Relaxed structures from a DFT study of interstitial H at the (111) twin boundary in MnP-type NiSi

They can include metastable forms and reference structures, such as a clean host or a free molecule. Learned potentials proposed many of the starting structures, and made any amorphous part.

A bicrystal and its third vector (HNi120Si120), relaxed in r2SCAN:
241
Lattice="10.3848 6.2326 0 -7.9396 6.2326 0 0 0 25.4387" pbc="T T T"
Ni 0.099 1.311 0
Ni -0.794 5.011 0
Ni 5.315 5.011 0
Ni -1.732 7.544 0
Ni 4.377 7.543 0
Ni 3.483 11.243 0
Si -4.027 7.243 1.133
Si 2.08 7.243 1.133
Si 8.19 7.243 1.133
Ni 2.18 2.552 1.297
Si -0.035 3.244 1.3
Si -2.48 4.263 1.334
Si 3.627 4.261 1.332
Ni 0.349 8.784 1.299
Ni 6.458 8.784 1.299
Si -1.866 9.476 1.3
Si 4.242 9.475 1.3
Si 1.796 10.495 1.333
Ni -4.701 5.04 1.536
Ni 1.406 5.04 1.54
Ni 7.514 5.04 1.542
Si -6.44 6.58 1.65
Si -0.332 6.58 1.651
Si 5.777 6.58 1.651
Ni -2.554 6.247 2.485
Ni 3.555 6.246 2.482
Ni 9.663 6.246 2.485
Ni -1.697 2.527 2.76
Ni -3.527 8.758 2.758
Ni 2.581 8.758 2.758
Si 2.138 2.174 3.498
Si 0.308 8.407 3.502
Si 6.416 8.405 3.501
Ni 0.428 3.694 3.668
Ni -1.403 9.926 3.669
Ni 4.705 9.925 3.667
Si -4.291 5.477 3.798
Si 1.818 5.481 3.801
Si 7.927 5.479 3.804
Si -1.823 4.499 3.887
Si 4.285 4.499 3.884
Si 2.453 10.73 3.886
Ni -6.521 6.241 3.999
Ni -0.412 6.242 4.001
Ni 5.697 6.24 4
Si -0.304 1.533 4.248
Si -2.134 7.767 4.248
Si 3.973 7.764 4.247
Ni -4.39 7.477 4.984
Ni 1.718 7.479 4.99
Ni 7.826 7.478 4.992
Ni -3.541 3.738 5.24
Ni 2.565 3.74 5.237
Ni 0.737 9.972 5.242
Si 0.305 3.436 5.953
Si -1.522 9.667 5.955
Si 4.584 9.661 5.952
Ni -1.399 4.966 6.172
Ni 4.71 4.966 6.167
Ni 2.879 11.195 6.171
Si -6.115 6.731 6.306
Si -0.006 6.732 6.315
Si 6.105 6.727 6.316
Si -3.652 5.731 6.389
Si 2.455 5.73 6.392
Si 8.565 5.729 6.396
Ni -0.43 1.264 6.536
Ni -2.262 7.497 6.537
Ni 3.849 7.495 6.536
Si 3.973 2.797 6.741
Si -2.135 2.795 6.752
Si 2.142 9.026 6.753
Ni 1.712 2.492 7.46
Ni -0.115 8.725 7.469
Ni 5.991 8.719 7.466
Ni -5.375 4.976 7.709
Ni 0.733 4.983 7.717
Ni 6.843 4.981 7.72
Si -1.524 4.69 8.459
Si 4.585 4.694 8.454
Si 2.755 10.928 8.462
Ni -3.249 6.22 8.706
Ni 2.864 6.218 8.707
Ni 8.971 6.22 8.714
Si -0.003 1.734 8.824
Si -1.829 7.96 8.819
Si 4.275 7.96 8.823
Si -5.489 6.979 8.865
Si 0.639 6.984 8.9
Si 6.741 6.98 8.909
Ni -2.252 2.532 9.039
Ni 3.857 2.53 9.022
Ni 2.026 8.767 9.041
Si -3.97 4.047 9.205
Si 2.143 4.052 9.206
Si 0.318 10.288 9.213
Ni 5.987 3.704 9.937
Ni -0.131 3.704 9.956
Ni 4.142 9.929 9.952
Ni -7.207 6.222 10.224
Ni -1.093 6.213 10.209
Ni 5.002 6.214 10.225
Si -3.291 5.854 11.03
Si 2.773 5.89 11.057
Si 8.889 5.876 11.065
Ni -5.023 7.415 11.108
Ni 1.03 7.423 11.172
Ni 7.15 7.416 11.172
Si 0.658 1.969 11.383
Si -1.794 2.981 11.417
Si 4.314 3.042 11.368
Ni -4.013 3.676 11.413
Ni 2.089 3.687 11.412
Si -1.206 8.187 11.384
Si 4.925 8.195 11.384
Si 2.476 9.216 11.416
Ni 0.253 9.903 11.418
Si -5.755 5.202 11.578
Si 0.358 5.221 11.586
Si 6.468 5.214 11.585
Ni -1.029 1.212 12.719
Ni -1.941 4.924 12.718
Ni 4.166 4.922 12.719
H -4.685 7.267 12.72
Ni 3.235 7.449 12.719
Ni -2.948 7.479 12.719
Ni 2.344 11.146 12.718
Si -5.755 5.202 13.861
Si 0.358 5.221 13.852
Si 6.467 5.214 13.854
Si -1.795 2.981 14.02
Ni -4.013 3.675 14.025
Ni 2.088 3.687 14.026
Si 2.476 9.217 14.022
Ni 0.252 9.902 14.02
Si 0.658 1.968 14.055
Si 4.314 3.042 14.071
Si -1.206 8.186 14.055
Si 4.926 8.193 14.054
Ni -5.022 7.415 14.331
Ni 1.03 7.422 14.267
Ni 7.151 7.415 14.268
Si -3.291 5.853 14.408
Si 2.773 5.889 14.381
Si 8.889 5.875 14.373
Ni -7.208 6.221 15.215
Ni -1.093 6.212 15.231
Ni 5.002 6.214 15.214
Ni -0.13 3.703 15.483
Ni 5.987 3.704 15.502
Ni 4.142 9.929 15.486
Si -3.97 4.047 16.233
Si 2.144 4.052 16.232
Si 0.318 10.288 16.225
Ni -2.252 2.532 16.397
Ni 3.858 2.53 16.415
Ni 2.026 8.766 16.396
Si 0.64 6.983 16.538
Si 6.741 6.98 16.53
Si -0.004 1.733 16.615
Si -5.489 6.979 16.574
Si -1.83 7.959 16.62
Si 4.274 7.959 16.617
Ni -3.249 6.22 16.733
Ni 2.863 6.217 16.732
Ni 8.97 6.219 16.725
Si -1.524 4.689 16.979
Si 4.585 4.693 16.984
Si 2.755 10.927 16.976
Ni -5.374 4.976 17.73
Ni 0.733 4.983 17.722
Ni 6.843 4.981 17.718
Ni 1.712 2.491 17.979
Ni -0.115 8.725 17.97
Ni 5.991 8.718 17.973
Si -2.135 2.795 18.686
Si 3.974 2.797 18.697
Si 2.143 9.026 18.685
Ni -0.43 1.264 18.903
Ni -2.262 7.496 18.902
Ni 3.849 7.494 18.903
Si -3.652 5.731 19.05
Si 2.455 5.73 19.046
Si 8.565 5.73 19.042
Si -6.116 6.73 19.132
Si -0.006 6.732 19.123
Si 6.104 6.727 19.123
Ni -1.399 4.966 19.266
Ni 4.71 4.966 19.271
Ni 2.879 11.195 19.266
Si 0.305 3.436 19.486
Si -1.522 9.667 19.484
Si 4.583 9.661 19.487
Ni -3.541 3.738 20.198
Ni 2.565 3.74 20.201
Ni 0.737 9.972 20.196
Ni 1.717 7.478 20.448
Ni 7.826 7.477 20.446
Ni -4.39 7.476 20.455
Si -0.305 1.534 21.191
Si -2.134 7.767 21.19
Si 3.973 7.764 21.192
Ni -6.521 6.241 21.439
Ni -0.411 6.242 21.437
Ni 5.698 6.24 21.437
Si -1.823 4.499 21.55
Si 4.285 4.499 21.554
Si -4.291 5.477 21.641
Si 1.818 5.48 21.638
Si 7.927 5.478 21.635
Si 2.454 10.73 21.551
Ni 0.428 3.693 21.772
Ni -1.403 9.926 21.771
Ni 4.705 9.924 21.773
Si 2.138 2.174 21.94
Si 0.308 8.407 21.937
Si 6.415 8.404 21.937
Ni -1.697 2.527 22.679
Ni -3.528 8.758 22.68
Ni 2.58 8.758 22.68
Ni -2.553 6.246 22.953
Ni 3.556 6.246 22.956
Ni 9.663 6.245 22.953
Si -6.44 6.58 23.788
Si -0.332 6.58 23.786
Si 5.777 6.58 23.787
Ni -4.701 5.04 23.903
Ni 1.406 5.04 23.898
Ni 7.514 5.04 23.897
Ni 2.18 2.552 24.142
Si -0.035 3.244 24.139
Si -2.48 4.263 24.105
Si 3.627 4.261 24.106
Ni 0.349 8.784 24.14
Ni 6.458 8.784 24.14
Si -1.866 9.476 24.139
Si 4.242 9.475 24.139
Si 1.796 10.495 24.106
Si -4.027 7.243 24.306
Si 2.08 7.243 24.306
Si 8.19 7.243 24.306

A bicrystal and its third vector (HNi40Si40), relaxed in r2SCAN:
81
Lattice="6.1081 0 -0.0003 -1.8314 6.2326 0.0002 -0.0011 0.0004 25.4953" pbc="T T T"
Ni 0.106 1.308 0.001
Ni -0.79 5.009 0.001
Si 3.917 1.009 1.133
Ni 2.185 2.551 1.298
Si -0.03 3.24 1.3
Si 3.632 4.262 1.335
Ni 1.411 5.038 1.536
Si 1.505 0.346 1.653
Ni 5.391 0.014 2.486
Ni 4.415 2.525 2.759
Si 2.142 2.175 3.5
Ni 0.431 3.694 3.667
Si 1.821 5.48 3.799
Si 4.288 4.498 3.888
Ni 1.422 0.009 4.003
Si -0.301 1.535 4.249
Ni 3.552 1.246 4.988
Ni 2.568 3.741 5.241
Si 0.307 3.437 5.953
Ni -1.399 4.97 6.174
Si 1.827 0.502 6.313
Si 2.456 5.732 6.395
Ni 5.678 1.266 6.54
Si 3.974 2.799 6.748
Ni 1.714 2.498 7.466
Ni 0.735 4.98 7.718
Si 4.583 4.696 8.462
Ni 2.861 6.224 8.716
Si 0.002 1.736 8.828
Si 2.457 0.753 8.873
Ni 3.861 2.532 9.033
Si 2.143 4.051 9.219
Ni -0.13 3.709 9.954
Ni -1.094 6.227 10.218
Si 2.803 5.866 11.046
Ni 2.898 1.19 11.134
Si 0.62 1.962 11.407
Si 4.299 3.048 11.394
Ni 2.062 3.689 11.433
Si 0.326 5.212 11.606
H 3.249 1.042 12.749
Ni 4.985 1.251 12.749
Ni 4.142 4.937 12.749
Si 0.328 5.212 13.892
Si 0.621 1.962 14.09
Si 4.3 3.048 14.103
Ni 2.063 3.689 14.066
Ni 2.899 1.19 14.365
Si 2.804 5.866 14.452
Ni -1.093 6.226 15.279
Ni -0.128 3.709 15.544
Si 2.144 4.051 16.279
Ni 3.862 2.532 16.464
Si 2.458 0.753 16.624
Si 0.003 1.736 16.67
Ni 2.862 6.224 16.782
Si 4.584 4.695 17.036
Ni 0.736 4.98 17.78
Ni 1.715 2.497 18.032
Si 3.975 2.799 18.75
Ni 5.679 1.267 18.958
Si 2.457 5.732 19.103
Si 1.827 0.502 19.185
Ni -1.398 4.969 19.324
Si 0.307 3.436 19.545
Ni 2.568 3.741 20.257
Ni 3.552 1.246 20.509
Si -0.301 1.535 21.249
Ni 1.422 0.01 21.495
Si 4.288 4.498 21.61
Si 1.821 5.48 21.698
Ni 0.431 3.694 21.831
Si 2.142 2.175 21.997
Ni 4.415 2.526 22.738
Ni 5.391 0.014 23.012
Si 1.504 0.347 23.845
Ni 1.411 5.038 23.962
Ni 2.185 2.551 24.199
Si -0.031 3.241 24.198
Si 3.631 4.262 24.162
Si 3.917 1.01 24.364
